Relaxed surfaces of Mo24Se31 (R3)

Miller indices refer to the conventional cell with roughly a = 9.7 Å, c = 45.5 Å. A slab's termination, or an adsorbate's site, needn't be the most stable one. Unless it was free, the lattice is the bulk crystal's, which may come from another functional.

A (10-14) slab (48 Mo and 62 Se atoms), relaxed in RPBE with the first 74 atoms held:
110
Lattice="9.9851 0 0 0 19.2034 0 0 0 26.7245" pbc="T T F"
Se 6.582 7.966 5.922
Se 1.655 2.793 6.021
Se 1.612 12.339 6.01
Se 6.626 17.152 6.022
Se 4.944 1.117 6.675
Se 9.949 5.957 6.712
Se 9.928 15.51 6.696
Mo 9.354 3.486 6.867
Mo 4.343 8.135 6.902
Mo 9.331 13.071 6.888
Mo 4.339 17.872 6.881
Se 8.679 1.016 7.017
Se 3.754 5.719 7.02
Se 3.69 15.387 7.037
Se 8.673 10.549 7.079
Se 2.066 8.948 7.618
Se 6.995 4.111 7.739
Se 6.982 13.679 7.779
Se 1.995 18.492 7.784
Mo 6.538 18.81 8.033
Mo 1.543 4.408 8.06
Mo 1.533 13.991 8.05
Mo 6.615 9.143 8.156
Mo 0.898 1.777 8.287
Mo 5.878 6.55 8.338
Mo 0.893 11.353 8.293
Mo 5.895 16.17 8.295
Mo 4.121 0.306 8.97
Mo 9.087 5.103 8.968
Mo 4.044 9.817 9.042
Mo 9.113 14.691 8.983
Mo 8.442 2.455 9.209
Mo 3.463 7.212 9.217
Mo 8.443 12.068 9.235
Mo 3.451 16.861 9.219
Se 3.007 2.795 9.42
Se 3.013 12.315 9.439
Se 8.006 17.19 9.409
Se 7.999 7.577 9.512
Se 6.191 10.763 10.087
Se 6.295 1.059 10.213
Se 1.256 5.901 10.193
Se 1.302 15.463 10.221
Mo 0.663 3.37 10.428
Mo 0.686 12.958 10.421
Mo 5.664 17.766 10.425
Se 0 0.906 10.529
Mo 5.632 8.138 10.45
Se 0 10.495 10.539
Se 4.993 15.301 10.534
Se 4.993 5.675 10.553
Se 8.267 4.136 11.206
Se 3.221 8.861 11.222
Se 3.284 18.546 11.215
Se 8.294 13.689 11.269
Se 1.706 3.123 12.961
Se 6.73 7.981 12.963
Se 1.723 12.916 12.955
Se 6.705 17.52 12.961
Se 0 6.363 13.641
Se 4.993 11.162 13.642
Se 4.993 1.545 13.654
Mo 9.313 3.897 13.747
Mo 4.347 8.682 13.738
Mo 9.341 13.35 13.757
Mo 4.331 18.286 13.756
Se 8.681 1.401 13.957
Se 3.703 6.201 13.955
Se 8.75 10.927 13.973
Se 3.671 15.748 14.012
Se 7.064 14.162 14.615
Se 2 9.287 14.702
Se 6.977 4.477 14.765
Se 1.978 18.874 14.764
Mo 1.545 4.8 14.957
Mo 6.538 9.613 14.981
Mo 6.53 19.192 14.973
Mo 1.576 14.35 15.071
Mo 0.868 2.158 15.208
Mo 5.871 6.965 15.207
Mo 0.894 11.744 15.237
Mo 5.834 16.547 15.214
Mo 4.086 0.687 15.89
Mo 9.078 5.499 15.878
Mo 4.058 10.292 15.87
Mo 8.975 15.012 16.032
Mo 8.442 2.852 16.143
Mo 3.456 7.654 16.128
Mo 8.465 12.413 16.154
Mo 3.434 17.275 16.16
Se 3 3.181 16.397
Se 7.988 7.993 16.412
Se 3.018 12.794 16.45
Se 7.976 17.498 16.442
Se 1.195 15.955 17.014
Se 6.305 1.45 17.148
Se 1.299 6.279 17.133
Se 6.251 11.116 17.114
Mo 0.653 3.791 17.293
Mo 5.638 8.594 17.296
Mo 0.654 13.331 17.319
Mo 5.629 18.177 17.309
Se 0.05 1.347 17.506
Se 5.047 6.153 17.499
Se 0.051 10.891 17.505
Se 5.002 15.728 17.506
Se 8.352 4.526 18.149
Se 3.351 9.333 18.14
Se 8.346 14.005 18.217
Se 3.361 18.918 18.178

A (10-14) slab with N added as an adsorbate (48 Mo, 1 N and 62 Se atoms), relaxed in RPBE with the first 74 atoms held:
111
Lattice="9.9851 0 0 0 19.2034 0 0 0 26.7245" pbc="T T F"
Se 6.582 7.966 5.922
Se 1.655 2.793 6.021
Se 1.612 12.339 6.01
Se 6.626 17.152 6.022
Se 4.944 1.117 6.675
Se 9.949 5.957 6.712
Se 9.928 15.51 6.696
Mo 9.354 3.486 6.867
Mo 4.343 8.135 6.902
Mo 9.331 13.071 6.888
Mo 4.339 17.872 6.881
Se 8.679 1.016 7.017
Se 3.754 5.719 7.02
Se 3.69 15.387 7.037
Se 8.673 10.549 7.079
Se 2.066 8.948 7.618
Se 6.995 4.111 7.739
Se 6.982 13.679 7.779
Se 1.995 18.492 7.784
Mo 6.538 18.81 8.033
Mo 1.543 4.408 8.06
Mo 1.533 13.991 8.05
Mo 6.615 9.143 8.156
Mo 0.898 1.777 8.287
Mo 5.878 6.55 8.338
Mo 0.893 11.353 8.293
Mo 5.895 16.17 8.295
Mo 4.121 0.306 8.97
Mo 9.087 5.103 8.968
Mo 4.044 9.817 9.042
Mo 9.113 14.691 8.983
Mo 8.442 2.455 9.209
Mo 3.463 7.212 9.217
Mo 8.443 12.068 9.235
Mo 3.451 16.861 9.219
Se 3.007 2.795 9.42
Se 3.013 12.315 9.439
Se 8.006 17.19 9.409
Se 7.999 7.577 9.512
Se 6.191 10.763 10.087
Se 6.295 1.059 10.213
Se 1.256 5.901 10.193
Se 1.302 15.463 10.221
Mo 0.663 3.37 10.428
Mo 0.686 12.958 10.421
Mo 5.664 17.766 10.425
Se 0 0.906 10.529
Mo 5.632 8.138 10.45
Se 0 10.495 10.539
Se 4.993 15.301 10.534
Se 4.993 5.675 10.553
Se 8.267 4.136 11.206
Se 3.221 8.861 11.222
Se 3.284 18.546 11.215
Se 8.294 13.689 11.269
Se 1.706 3.123 12.961
Se 6.73 7.981 12.963
Se 1.723 12.916 12.955
Se 6.705 17.52 12.961
Se 0 6.363 13.641
Se 4.993 11.162 13.642
Se 4.993 1.545 13.654
Mo 9.313 3.897 13.747
Mo 4.347 8.682 13.738
Mo 9.341 13.35 13.757
Mo 4.331 18.286 13.756
Se 8.681 1.401 13.957
Se 3.703 6.201 13.955
Se 8.75 10.927 13.973
Se 3.671 15.748 14.012
Se 7.064 14.162 14.615
Se 2 9.287 14.702
Se 6.977 4.477 14.765
Se 1.978 18.874 14.764
N 0.082 15.246 14.374
Mo 1.546 4.804 14.953
Mo 6.551 9.614 14.973
Mo 6.531 19.193 14.97
Mo 1.627 14.45 15.082
Mo 0.87 2.156 15.206
Mo 5.874 6.962 15.206
Mo 0.901 11.78 15.218
Mo 5.852 16.554 15.212
Mo 4.08 0.69 15.882
Mo 9.079 5.498 15.88
Mo 4.087 10.284 15.886
Mo 8.956 15.115 15.948
Mo 8.444 2.851 16.143
Mo 3.463 7.664 16.124
Mo 8.487 12.477 16.155
Mo 3.44 17.266 16.162
Se 3.002 3.181 16.389
Se 8 7.977 16.395
Se 3.074 12.704 16.447
Se 7.984 17.555 16.453
Se 6.299 1.458 17.142
Se 1.306 6.274 17.13
Se 6.318 11.081 17.13
Mo 0.656 3.789 17.293
Mo 5.652 8.581 17.306
Mo 0.731 13.372 17.306
Se 1.315 15.906 17.253
Mo 5.627 18.185 17.314
Se 0.053 1.345 17.505
Se 5.05 6.14 17.49
Se 0.076 10.949 17.505
Se 5.037 15.727 17.497
Se 8.356 4.521 18.151
Se 3.377 9.309 18.159
Se 8.48 14.082 18.243
Se 3.36 18.926 18.171

A (10-14) slab with N added as an adsorbate (48 Mo, 1 N and 62 Se atoms), relaxed in RPBE with the first 75 atoms held:
111
Lattice="9.9851 0 0 0 19.2034 0 0 0 26.7245" pbc="T T F"
Se 8.341 14.016 6.018
Se 3.374 18.911 6.045
Se 8.355 4.526 6.074
Se 3.353 9.327 6.081
Se 0.052 1.348 6.719
Se 5.047 6.151 6.728
Se 0.046 10.891 6.718
Se 5.014 15.721 6.734
Mo 0.655 3.792 6.932
Mo 5.64 8.592 6.927
Mo 0.652 13.331 6.902
Mo 5.639 18.172 6.921
Se 6.309 1.448 7.075
Se 1.3 6.28 7.092
Se 6.252 11.114 7.106
Se 1.204 15.956 7.212
Se 3.001 3.182 7.831
Se 7.989 7.993 7.814
Se 3.019 12.782 7.759
Se 7.986 17.501 7.795
Mo 8.444 2.852 8.081
Mo 3.456 7.653 8.096
Mo 8.465 12.416 8.071
Mo 3.442 17.274 8.066
Mo 8.988 15.013 8.203
Mo 4.09 0.684 8.332
Mo 9.077 5.499 8.346
Mo 4.059 10.289 8.351
Mo 0.869 2.159 9.018
Mo 5.872 6.966 9.018
Mo 0.895 11.741 8.984
Mo 5.849 16.546 9.025
Mo 1.601 14.345 9.142
Mo 6.538 9.618 9.24
Mo 1.545 4.804 9.269
Mo 6.533 19.199 9.252
Se 6.977 4.477 9.459
Se 2 9.287 9.522
Se 1.978 18.874 9.46
Se 7.064 14.162 9.61
Se 3.671 15.748 10.213
Se 8.681 1.401 10.268
Se 3.703 6.201 10.269
Se 8.75 10.927 10.251
Mo 9.313 3.897 10.477
Mo 4.347 8.682 10.486
Mo 9.341 13.35 10.468
Mo 4.331 18.286 10.468
Se 4.993 1.545 10.571
Se 0 6.363 10.584
Se 4.993 11.162 10.582
Se 1.706 3.123 11.263
Se 6.73 7.981 11.261
Se 1.723 12.916 11.269
Se 6.705 17.52 11.263
Se 8.267 4.136 13.019
Se 3.221 8.861 13.002
Se 8.294 13.689 12.955
Se 3.284 18.546 13.009
Se 0 0.906 13.695
Se 4.993 5.675 13.672
Se 0 10.495 13.686
Se 4.993 15.301 13.69
Mo 0.663 3.37 13.796
Mo 5.632 8.138 13.774
Mo 0.686 12.958 13.804
Mo 5.664 17.766 13.8
Se 6.295 1.059 14.011
Se 1.256 5.901 14.031
Se 1.302 15.463 14.004
Se 6.191 10.763 14.138
Se 7.999 7.577 14.712
Se 3.007 2.795 14.805
Se 3.013 12.315 14.786
Se 8.006 17.19 14.816
Mo 8.436 2.451 15.01
Mo 8.444 12.071 15.018
Mo 3.451 16.865 15.004
Mo 3.436 7.207 15.058
Mo 9.118 14.69 15.243
Mo 4.12 0.307 15.257
Mo 9.084 5.104 15.261
Mo 3.958 9.891 15.27
Mo 0.907 1.773 15.929
Mo 5.847 6.538 15.936
Mo 0.904 11.329 15.929
Mo 5.902 16.169 15.926
Mo 1.533 4.412 16.18
Mo 6.595 9.157 16.243
Mo 1.543 13.982 16.174
Mo 6.536 18.816 16.192
Se 6.979 4.073 16.448
Se 1.994 18.487 16.441
Se 1.957 8.787 16.53
Se 7 13.686 16.469
N 5.04 10.083 16.8
Se 8.681 0.995 17.191
Se 3.726 5.687 17.227
Se 8.698 10.55 17.184
Se 3.691 15.383 17.182
Mo 9.356 13.074 17.35
Mo 4.338 17.87 17.343
Mo 9.335 3.478 17.354
Mo 4.331 8.151 17.364
Se 9.92 5.928 17.542
Se 9.945 15.512 17.524
Se 4.941 1.113 17.556
Se 1.626 2.754 18.205
Se 6.666 7.494 18.205
Se 1.64 12.303 18.198
Se 6.624 17.145 18.2
